Relaxed crystal structures

LaTeF (P4/nmm), relaxed in r2SCAN+rVV10:
{"group": "P4/nmm", "origin": 2, "cell": {"a": 4.313, "c": 7.527}, "sites": [["La", "2c", 0.25, 0.25, 0.1962], ["Te", "2c", 0.25, 0.25, 0.6485], ["F", "2a", 0.75, 0.25, 0]]}

AcTeF (P4/nmm), relaxed in r2SCAN+rVV10:
{"group": "P4/nmm", "origin": 2, "cell": {"a": 4.507, "c": 7.541}, "sites": [["Ac", "2c", 0.25, 0.25, 0.1964], ["Te", "2c", 0.25, 0.25, 0.656], ["F", "2a", 0.75, 0.25, 0]]}

AcTeF (P-6m2), relaxed in r2SCAN+rVV10:
{"group": "P-6m2", "cell": {"a": 4.428, "c": 4.649}, "sites": [["Ac", "1a", 0, 0, 0], ["F", "1c", "1/3", "2/3", 0], ["Te", "1f", "2/3", "1/3", 0.5]]}

BaAcTeF3 (P4/nmm), relaxed in r2SCAN+rVV10:
{"group": "P4/nmm", "origin": 2, "cell": {"a": 4.421, "c": 13.848}, "sites": [["Ba", "2c", 0.25, 0.25, 0.1098], ["Ac", "2c", 0.25, 0.25, 0.6683], ["Te", "2c", 0.25, 0.25, 0.4166], ["F", "2a", 0.75, 0.25, 0], ["F", "4f", 0.75, 0.25, 0.2169]]}

Ca2TeSe (P4/nmm), relaxed in r2SCAN+rVV10:
{"group": "P4/nmm", "origin": 2, "cell": {"a": 4.351, "c": 12.24}, "sites": [["Ca", "2c", 0.25, 0.25, 0.8633], ["Ca", "2c", 0.25, 0.25, 0.3836], ["Te", "2c", 0.25, 0.25, 0.1271], ["Se", "2c", 0.25, 0.25, 0.621]]}

BaSrTeF2 (P4/nmm), relaxed in r2SCAN+rVV10:
{"group": "P4/nmm", "origin": 2, "cell": {"a": 4.248, "c": 13.51}, "sites": [["Ba", "2c", 0.25, 0.25, 0.1139], ["Sr", "2c", 0.25, 0.25, 0.4036], ["Te", "2c", 0.25, 0.25, 0.7349], ["F", "2a", 0.75, 0.25, 0], ["F", "2b", 0.75, 0.25, 0.5]]}

Ac2Te2ClF (P4/nmm), relaxed in r2SCAN+rVV10:
{"group": "P4/nmm", "origin": 2, "cell": {"a": 4.603, "c": 15.922}, "sites": [["Ac", "2c", 0.25, 0.25, 0.0899], ["Ac", "2c", 0.25, 0.25, 0.6303], ["Te", "2c", 0.25, 0.25, 0.3057], ["Te", "2c", 0.25, 0.25, 0.8442], ["F", "2a", 0.75, 0.25, 0], ["Cl", "2b", 0.75, 0.25, 0.5]]}

Ac2TeSeF2 (P4/nmm), relaxed in r2SCAN+rVV10:
{"group": "P4/nmm", "origin": 2, "cell": {"a": 4.411, "c": 14.768}, "sites": [["Ac", "2c", 0.25, 0.25, 0.1591], ["Ac", "2c", 0.25, 0.25, 0.6344], ["Te", "2c", 0.25, 0.25, 0.9207], ["Se", "2c", 0.25, 0.25, 0.4226], ["F", "4f", 0.75, 0.25, 0.2624]]}
